Relaxed structures: P6/mmm YSi2(10-10) on Fd-3m CoAl2O4(100)

2 cells of YSi2(10-10) on 1 of CoAl2O4(100), with [1-21-3] along [011]; the film is strained by +1.5% and −0.8% in the plane and +0.2% along its normal. The learned potential PET-MAD placed the film on the substrate, for up to three pairs of terminations. DFT then relaxed up to 6 Å on each side of the interface, with the rest of the substrate held and the rest of the film rigid, and the same atoms of each slab alone.

The interface (18 Al, 9 Co, 36 O, 16 Si and 8 Y atoms), relaxed in r2SCAN+rVV10:
87
Lattice="5.7049 0 0 0 5.7049 0 0 0 46.08" pbc="T T F"
O 1.215 5.287 6.731
O 4.208 3.502 7.221
Al 5.591 4.462 7.31
Co 2.369 5.655 8.12
Al 4.192 2.875 8.943
O 5.655 1.711 9.03
O 0.076 4.184 9.084
O 2.759 1.579 9.152
O 2.737 4.114 9.308
Al 1.321 2.836 9.371
Co 5.692 0.146 10.151
O 4.084 2.843 11.013
Al 2.868 1.418 11.173
O 1.577 2.819 11.158
Al 2.855 4.276 11.173
O 1.582 0.011 11.281
O 4.117 0.002 11.272
Co 5.626 2.852 12.189
O 2.852 1.263 13.07
O 2.852 4.442 13.07
Al 1.426 0 13.185
Al 4.279 0 13.185
O 0 1.263 13.301
O 0 4.442 13.301
Co 2.852 2.852 14.194
O 1.263 0 15.087
O 4.442 0 15.087
Al 0 1.426 15.202
Al 0 4.279 15.202
O 1.263 2.852 15.318
O 4.442 2.852 15.318
Co 2.852 0 16.211
O 0 1.59 17.104
O 0 4.115 17.104
Al 1.426 2.852 17.219
Al 4.279 2.852 17.219
O 2.852 1.59 17.335
O 2.852 4.115 17.335
Co 0 0 18.228
O 1.59 2.852 19.121
O 4.115 2.852 19.121
Al 2.852 1.426 19.236
Al 2.852 4.279 19.236
O 1.59 0 19.352
O 4.115 0 19.352
Co 0.001 2.789 20.246
O 2.848 4.438 21.141
Al 1.433 0.008 21.249
O 2.85 1.267 21.155
Al 4.267 0.003 21.267
O 0 4.441 21.297
O 5.699 1.224 21.414
Co 2.777 2.858 22.305
Al 0.032 4.191 23.096
O 1.282 5.629 23.219
O 4.436 5.614 23.189
O 1.17 2.82 23.315
Al 0.052 1.362 23.394
O 4.438 2.858 23.393
Co 2.857 5.522 24.419
Al 4.126 2.661 25.15
O 5.396 1.388 25.214
O 2.941 3.931 25.405
Si 2.589 1.165 26.53
Si 0.014 4.109 26.621
Y 5.576 1.201 27.399
Y 2.76 4.017 27.577
Si 2.762 1.135 28.786
Si 5.57 4.032 28.846
Si 4.196 2.542 29.995
Si 1.323 5.442 30
Y 1.336 2.566 31.215
Y 4.179 5.417 31.232
Si 4.181 2.567 32.289
Si 1.329 5.42 32.289
Si 2.754 1.141 33.474
Si 5.606 3.994 33.474
Y 5.607 1.142 34.581
Y 2.754 3.994 34.581
Si 2.756 1.143 35.785
Si 5.608 3.995 35.785
Si 4.191 2.561 36.992
Si 1.339 5.413 36.992
Y 1.33 2.56 38.178
Y 4.182 5.412 38.178
Si 4.176 2.559 39.266
Si 1.324 5.411 39.266

The strained slab of P6/mmm YSi2(10-10) alone (16 Si and 8 Y atoms), relaxed in r2SCAN+rVV10:
24
Lattice="5.7049 0 0 0 5.7049 0 0 0 25.92" pbc="T T F"
Si 2.751 1.14 6.622
Si 5.603 3.993 6.622
Y 5.602 1.141 7.754
Y 2.749 3.994 7.754
Si 2.746 1.145 8.888
Si 5.598 3.997 8.888
Si 4.18 2.562 10.078
Si 1.328 5.415 10.078
Y 1.327 2.564 11.286
Y 4.179 5.416 11.286
Si 4.178 2.565 12.37
Si 1.326 5.417 12.37
Si 2.751 1.139 13.555
Si 5.604 3.991 13.555
Y 5.604 1.139 14.662
Y 2.751 3.992 14.662
Si 2.753 1.14 15.867
Si 5.605 3.993 15.867
Si 4.188 2.558 17.073
Si 1.336 5.411 17.073
Y 1.327 2.557 18.259
Y 4.179 5.41 18.259
Si 4.174 2.556 19.347
Si 1.321 5.408 19.347

The interface (18 Al, 9 Co, 36 O, 16 Si and 8 Y atoms), relaxed in r2SCAN+rVV10:
87
Lattice="5.7049 0 0 0 5.7049 0 0 0 46.08" pbc="T T F"
O 1.255 5.503 6.704
O 4.094 4.053 7.223
Al 5.629 4.783 7.37
Co 2.711 5.496 7.862
O 5.605 1.723 8.879
Al 4.186 2.963 8.917
O 2.789 1.593 9.032
O 0.092 4.169 9.046
Al 1.335 2.791 9.268
O 2.704 4.104 9.282
Co 5.703 0.186 10.088
O 4.094 2.85 10.938
Al 2.879 1.41 11.077
O 1.567 2.779 11.076
Al 2.834 4.267 11.115
O 1.576 0.01 11.209
O 4.118 0 11.197
Co 5.632 2.852 12.119
O 2.852 1.263 12.997
O 2.852 4.442 12.997
Al 1.426 0 13.113
Al 4.279 0 13.113
O 0 1.263 13.228
O 0 4.442 13.228
Co 2.852 2.852 14.121
O 1.263 0 15.014
O 4.442 0 15.014
Al 0 1.426 15.13
Al 0 4.279 15.13
O 1.263 2.852 15.245
O 4.442 2.852 15.245
Co 2.852 0 16.138
O 0 1.59 17.031
O 0 4.115 17.031
Al 1.426 2.852 17.147
Al 4.279 2.852 17.147
O 2.852 1.59 17.262
O 2.852 4.115 17.262
Co 0 0 18.155
O 1.59 2.852 19.048
O 4.115 2.852 19.048
Al 2.852 1.426 19.164
Al 2.852 4.279 19.164
O 1.59 0 19.279
O 4.115 0 19.279
Co 0 2.861 20.161
O 2.859 1.273 21.077
O 2.86 4.433 21.082
Al 1.447 0.004 21.182
Al 4.265 5.703 21.202
O 5.687 1.251 21.258
O 5.696 4.459 21.277
Co 2.831 2.849 22.26
O 1.295 0.011 23.105
Al 0.055 1.436 23.1
Al 0.088 4.28 23.128
O 4.492 0.02 23.153
O 1.173 2.834 23.189
O 4.485 2.881 23.444
Co 2.862 5.658 24.497
Al 3.873 3.107 25.125
O 2.433 4.009 25.348
O 3.554 1.476 25.682
Si 1.919 1.191 26.348
Si 5.325 4.362 26.559
Y 2.234 4.184 27.638
Y 5.038 1.35 27.657
Si 2.219 1.297 28.663
Si 5.038 4.148 28.803
Si 0.832 2.748 29.92
Si 3.627 5.618 29.932
Y 3.645 2.77 31.104
Y 0.764 5.6 31.107
Si 0.764 2.763 32.221
Si 3.617 5.616 32.221
Si 2.19 1.337 33.406
Si 5.042 4.189 33.406
Y 5.042 1.337 34.513
Y 2.19 4.189 34.513
Si 2.191 1.335 35.717
Si 5.043 4.188 35.717
Si 0.774 2.77 36.924
Si 3.627 5.622 36.924
Y 3.618 2.771 38.11
Y 0.765 5.623 38.11
Si 0.76 2.772 39.198
Si 3.612 5.625 39.198
